Relaxed structures from a DFT study of interstitial O in amorphous In-Ga oxide (In:Ga = 1:1)

They can include metastable forms and reference structures, such as a clean host or a free molecule. Learned potentials proposed many of the starting structures, and made any amorphous part.

A periodic cell (Ga36In36O109, charge -2), relaxed in HSE06:
181
Lattice="13.2648 0 0 0 13.2648 0 0 0 13.2648" pbc="T T T"
In 3.801 0.256 0.09
O 7.96 4.733 0.12
Ga 6.89 3.212 0.278
In 3.299 3.414 0.274
O 1.204 3.74 0.385
O 7.734 11.966 0.615
Ga 6.998 6.171 0.736
O 8.073 1.951 0.833
O 11.842 8.237 0.805
In 7.531 9.687 0.763
In 12.692 2.535 0.913
O 8.063 7.656 0.907
O 9.556 9.831 1
O 5.29 3.261 1.098
In 0.597 8.626 1.297
Ga 10.189 11.542 1.344
O 4.598 12.072 1.337
O 2.909 1.593 1.433
O 3.325 5.246 1.356
In 4.248 10.045 1.38
In 0.684 11.965 1.435
O 10.602 2.706 1.45
O 4.346 7.997 1.512
O 10.256 5.512 1.616
O 2.144 10.017 1.731
O 13.099 0.677 1.844
In 10.069 7.808 1.849
Ga 6.36 12.197 1.838
O 9.787 13.095 2.247
O 11.885 11.474 2.313
In 1.433 4.897 2.379
O 0.752 6.834 2.394
O 6.464 5.733 2.467
O 6.632 10.479 2.516
O 13.075 3.63 2.683
O 6.469 0.482 2.755
In 8.367 1.27 2.79
Ga 10.277 3.989 2.763
In 4.873 4.245 2.889
In 11.566 0.289 3.202
Ga 2.479 1.793 3.18
O 10.543 9.356 3.341
O 2.87 3.571 3.373
O 1.529 12.095 3.388
In 4.277 7.61 3.537
O 0.213 9.292 3.597
O 4.249 9.854 3.627
O 8.931 3.044 3.739
Ga 7.294 6.636 3.843
O 9.035 7.326 3.76
In 2.184 10.129 3.873
Ga 12.022 10.373 3.855
O 5.904 2.961 4.326
O 4.291 5.651 4.303
O 6.183 7.979 4.342
O 3.528 0.905 4.394
O 11.017 4.544 4.36
In 0.388 7.225 4.409
O 1.022 1.63 4.522
In 5.539 0.871 4.576
O 11.324 1.812 4.577
O 2.463 7.925 4.579
In 6.123 10.136 4.57
In 12.811 3.405 4.72
O 1.131 5.23 4.7
Ga 0.763 13.026 4.741
O 8.688 0.595 4.838
O 12.364 12.186 4.806
Ga 9.641 9.049 4.853
O 7.756 5.421 5.154
O 6.142 12.231 5.2
In 9.931 6.02 5.292
O 11.799 7.082 5.278
Ga 9.592 2.148 5.372
Ga 2.865 5.151 5.372
O 8.231 10.172 5.373
Ga 6.87 3.882 5.583
O 11.396 9.879 5.678
O 2.289 10.088 5.957
In 8.07 12.264 6.02
In 2.6 1.563 6.21
O 1.688 12.966 6.316
O 9.549 7.976 6.404
O 7.946 2.699 6.484
O 2.64 3.66 6.497
Ga 2.594 8.269 6.473
O 3.399 6.489 6.689
O 5.943 9.466 6.695
O 4.618 1.494 6.853
O 12.865 3.842 6.877
O 0.851 7.761 6.893
In 11.677 11.502 6.866
O 5.651 4.353 6.994
In 11.691 8.137 7.035
O 10.37 2.345 7.178
O 9.915 5.197 7.218
Ga 2.151 11.416 7.152
O 9.785 12.391 7.165
In 7.824 8.809 7.262
O 12.174 0.106 7.484
In 5.225 6.326 7.584
Ga 11.184 3.938 7.718
O 3.893 11.675 7.691
Ga 1.232 3.678 7.768
O 7.198 6.848 7.825
Ga 4.845 10.123 7.947
O 6.948 12.3 7.903
Ga 4.919 2.989 7.957
O 3.542 8.801 8.05
Ga 10.498 0.704 8.142
O 0.57 11.219 8.081
O 1.521 1.906 8.222
In 5.183 13.243 8.205
Ga 8.03 2.434 8.331
Ga 0.869 6.77 8.45
Ga 8.603 5.754 8.476
O 12.313 6.798 8.509
O 11.478 9.749 8.469
O 8.404 10.091 8.717
O 1.737 5.169 8.786
O 8.792 0.873 8.939
O 6.272 2.067 8.884
In 0.085 13.241 9.106
O 8.331 4.046 9.249
Ga 8.266 12.155 9.197
O 3.816 3.371 9.404
O 9.583 7.05 9.371
O 11.381 4.226 9.508
O 4.786 6.068 9.617
Ga 9.992 9.978 9.622
In 0.031 9.945 9.663
O 4.149 0.596 9.81
O 11.527 1.073 9.787
O 1.482 7.912 9.78
O 5.081 10.149 9.788
O 9.977 11.822 9.853
Ga 3.275 5.054 9.982
In 2.384 1.812 10.248
In 3.275 9.046 10.171
In 11.395 6.231 10.263
O 1.422 0.045 10.582
O 1.839 10.396 10.699
O 12.664 11.737 10.696
O 0.689 3.025 10.837
O 7.551 6.003 10.81
O 7.296 11.738 10.839
In 5.424 1.786 10.9
In 11.8 2.817 10.962
Ga 8.786 7.508 11.041
O 7.077 8.403 11.013
Ga 5.84 6.906 11.103
O 12.49 8.631 11.091
Ga 6.349 10.121 11.12
Ga 8.076 4.28 11.186
O 0.027 5.951 11.168
O 9.805 9.126 11.232
In 10.898 12.96 11.361
Ga 0.696 7.606 11.48
O 4.222 7.867 11.489
O 6.691 3.163 11.682
O 2.708 5.029 11.723
Ga 1.073 11.737 11.736
O 9.655 3.507 11.934
O 10.124 6.361 11.936
O 9.016 0.592 11.977
O 3.59 2.023 12.032
Ga 0.78 4.481 11.987
Ga 7.494 12.902 12.326
O 5.82 0.432 12.447
O 11.498 1.435 12.567
In 11.423 9.683 12.627
O 12.083 4.152 12.692
O 5.605 6.151 12.805
O 5.824 10.046 12.907
O 10.794 11.646 12.898
O 1.677 7.715 12.966
Ga 9.69 1.95 13.12
Ga 10.375 4.934 13.113
O 2.017 12.49 13.132
In 3.592 6.798 13.216
O 0.139 10.565 13.171
